Relaxed structures: Fm-3m Rh(100) on Fd-3m ZnGa2O4(100)

5 cells of Rh(100) on 1 of ZnGa2O4(100), with [031] along [011]; the film is strained by −1.9% and −1.9% in the plane and +1.7% along its normal. The learned potential PET-MAD placed the film on the substrate, for up to three pairs of terminations. DFT then relaxed up to 6 Å on each side of the interface, with the rest of the substrate held and the rest of the film rigid, and the same atoms of each slab alone.

The interface (Ga18O36Rh35Zn9), relaxed in r2SCAN+rVV10:
98
Lattice="5.8848 0 0 0 5.8848 0 0 0 46.08" pbc="T T F"
O 1.332 3.342 7.065
Ga 5.814 4.226 7.537
O 4.409 5.254 7.453
Zn 2.412 2.984 8.532
Ga 4.343 5.882 9.254
O 5.83 1.241 9.382
O 2.846 1.336 9.471
O 0.041 4.487 9.469
O 2.821 4.586 9.608
Ga 1.335 0.024 9.698
Zn 5.871 2.815 10.535
O 4.246 0.009 11.414
O 1.597 0.03 11.576
Ga 2.969 1.47 11.566
O 4.271 2.94 11.65
Ga 2.954 4.426 11.566
O 1.618 2.926 11.651
Zn 5.804 0 12.611
O 2.942 1.605 13.545
O 2.942 4.279 13.545
Ga 1.471 2.942 13.64
Ga 4.414 2.942 13.64
O 0 1.605 13.735
O 0 4.279 13.735
Zn 2.942 0 14.681
O 1.337 2.942 15.626
O 4.548 2.942 15.626
Ga 0 1.471 15.721
Ga 0 4.414 15.721
O 1.337 0 15.816
O 4.548 0 15.816
Zn 2.942 2.942 16.761
O 0 1.337 17.707
O 0 4.548 17.707
Ga 1.471 0 17.802
Ga 4.414 0 17.802
O 2.942 1.337 17.896
O 2.942 4.548 17.896
Zn 0 2.942 18.842
O 1.605 0 19.787
O 4.279 0 19.787
Ga 2.942 1.471 19.882
Ga 2.942 4.414 19.882
O 1.605 2.942 19.977
O 4.279 2.942 19.977
Zn 5.88 5.841 20.917
O 2.939 1.623 21.853
O 2.939 4.271 21.868
O 5.874 1.594 22.01
Ga 1.459 2.951 21.951
Ga 4.416 2.952 21.978
O 5.877 4.256 22.078
Zn 2.845 0.02 22.92
Ga 0.021 1.386 23.93
O 1.347 2.888 23.945
O 4.581 2.864 23.98
Ga 0.067 4.371 24.148
O 4.515 5.832 24.117
O 1.269 5.869 24.076
Zn 2.918 3.085 25.16
Ga 3.534 5.547 25.707
O 2.841 1.354 26.02
O 0.035 4.251 26.067
Rh 0.544 3.025 27.545
Rh 5.265 5.433 27.549
Rh 1.655 0.712 27.597
Rh 4.11 1.881 27.591
Rh 2.878 4.196 27.585
Rh 3.508 0.102 29.486
Rh 5.83 1.282 29.464
Rh 2.274 2.462 29.491
Rh 4.652 3.615 29.493
Rh 1.146 4.832 29.503
Rh 1.714 0.685 31.417
Rh 4.07 1.87 31.41
Rh 0.543 3.042 31.409
Rh 2.898 4.22 31.379
Rh 5.244 5.403 31.412
Rh 3.481 0.102 33.333
Rh 5.835 1.279 33.333
Rh 2.304 2.456 33.333
Rh 4.658 3.633 33.333
Rh 1.127 4.81 33.333
Rh 1.716 0.691 35.258
Rh 4.07 1.868 35.258
Rh 0.539 3.045 35.258
Rh 2.893 4.222 35.258
Rh 5.247 5.399 35.258
Rh 3.483 0.101 37.177
Rh 5.837 1.278 37.177
Rh 2.306 2.455 37.177
Rh 4.66 3.632 37.177
Rh 1.129 4.809 37.177
Rh 1.72 0.691 39.036
Rh 4.074 1.867 39.036
Rh 0.544 3.045 39.036
Rh 2.897 4.221 39.036
Rh 5.251 5.398 39.036

The strained slab of Fm-3m Rh(100) alone (Rh35), relaxed in r2SCAN+rVV10:
35
Lattice="5.8848 0 0 0 5.8848 0 0 0 25.6" pbc="T T F"
Rh 1.703 0.696 7.097
Rh 4.058 1.873 7.097
Rh 0.527 3.049 7.097
Rh 2.88 4.226 7.097
Rh 5.235 5.403 7.097
Rh 3.466 0.106 8.955
Rh 5.819 1.283 8.957
Rh 2.289 2.46 8.957
Rh 4.643 3.637 8.956
Rh 1.112 4.814 8.957
Rh 1.699 0.696 10.877
Rh 4.053 1.872 10.877
Rh 0.522 3.049 10.877
Rh 2.876 4.226 10.877
Rh 5.229 5.403 10.877
Rh 3.464 0.107 12.801
Rh 5.818 1.284 12.801
Rh 2.287 2.461 12.801
Rh 4.641 3.638 12.801
Rh 1.111 4.815 12.801
Rh 1.7 0.696 14.726
Rh 4.054 1.873 14.726
Rh 0.523 3.05 14.726
Rh 2.877 4.227 14.726
Rh 5.231 5.404 14.726
Rh 3.466 0.106 16.645
Rh 5.82 1.283 16.645
Rh 2.289 2.46 16.645
Rh 4.643 3.637 16.645
Rh 1.112 4.814 16.645
Rh 1.704 0.696 18.503
Rh 4.058 1.873 18.503
Rh 0.527 3.05 18.503
Rh 2.881 4.226 18.503
Rh 5.235 5.403 18.503

The interface (Ga18O36Rh35Zn9), relaxed in r2SCAN+rVV10:
98
Lattice="5.8848 0 0 0 5.8848 0 0 0 46.08" pbc="T T F"
O 1.43 2.676 6.912
O 4.224 3.878 6.931
Ga 5.842 3.439 7.274
Zn 2.922 2.997 7.967
O 0.058 4.543 9.021
O 5.827 1.24 9.069
O 2.95 1.308 9.194
Ga 4.431 5.833 9.218
Ga 1.42 0.058 9.272
O 2.896 4.616 9.275
Zn 0.006 2.873 10.198
O 1.605 0.027 11.205
Ga 2.963 1.48 11.23
Ga 2.927 4.418 11.249
O 4.273 5.873 11.177
O 1.61 2.937 11.327
O 4.279 2.945 11.324
Zn 5.872 0.001 12.313
O 2.942 1.605 13.225
O 2.942 4.279 13.225
Ga 1.471 2.942 13.32
Ga 4.414 2.942 13.32
O 0 1.605 13.415
O 0 4.279 13.415
Zn 2.942 0 14.36
O 1.337 2.942 15.306
O 4.548 2.942 15.306
Ga 0 1.471 15.401
Ga 0 4.414 15.401
O 1.337 0 15.496
O 4.548 0 15.496
Zn 2.942 2.942 16.441
O 0 1.337 17.386
O 0 4.548 17.386
Ga 1.471 0 17.481
Ga 4.414 0 17.481
O 2.942 1.337 17.576
O 2.942 4.548 17.576
Zn 0 2.942 18.521
O 1.605 0 19.467
O 4.279 0 19.467
Ga 2.942 1.471 19.562
Ga 2.942 4.414 19.562
O 1.605 2.942 19.657
O 4.279 2.942 19.657
Zn 0.002 0.008 20.584
O 2.941 1.607 21.563
Ga 1.479 2.938 21.645
Ga 4.41 2.947 21.625
O 2.939 4.28 21.561
O 0.01 1.617 21.708
O 0.02 4.269 21.681
Zn 2.988 0.005 22.738
O 4.568 2.964 23.622
Ga 5.852 4.454 23.619
Ga 5.816 1.439 23.659
O 1.258 2.95 23.677
O 4.642 5.868 23.734
O 1.323 5.88 23.876
Zn 2.943 2.986 24.777
O 3.175 1.368 25.7
Ga 1.836 0.089 25.757
O 2.891 4.433 26.025
Rh 0.491 0.339 27.721
Rh 2.905 1.528 27.726
Rh 5.243 2.668 27.745
Rh 1.652 3.841 27.668
Rh 4.114 5.005 27.67
Rh 4.629 0.903 29.606
Rh 1.121 2.098 29.588
Rh 3.476 3.271 29.611
Rh 5.824 4.439 29.584
Rh 2.287 5.622 29.603
Rh 0.518 0.318 31.51
Rh 2.865 1.507 31.513
Rh 5.231 2.68 31.52
Rh 1.704 3.858 31.523
Rh 4.052 5.038 31.524
Rh 4.638 0.915 33.447
Rh 1.107 2.092 33.447
Rh 3.461 3.269 33.447
Rh 5.815 4.446 33.447
Rh 2.284 5.622 33.447
Rh 0.52 0.327 35.372
Rh 2.873 1.504 35.372
Rh 5.227 2.681 35.372
Rh 1.697 3.858 35.372
Rh 4.051 5.035 35.372
Rh 4.64 0.914 37.291
Rh 1.109 2.091 37.291
Rh 3.463 3.268 37.291
Rh 5.817 4.445 37.291
Rh 2.286 5.622 37.291
Rh 0.524 0.326 39.15
Rh 2.878 1.503 39.15
Rh 5.232 2.68 39.15
Rh 1.701 3.857 39.15
Rh 4.055 5.034 39.15
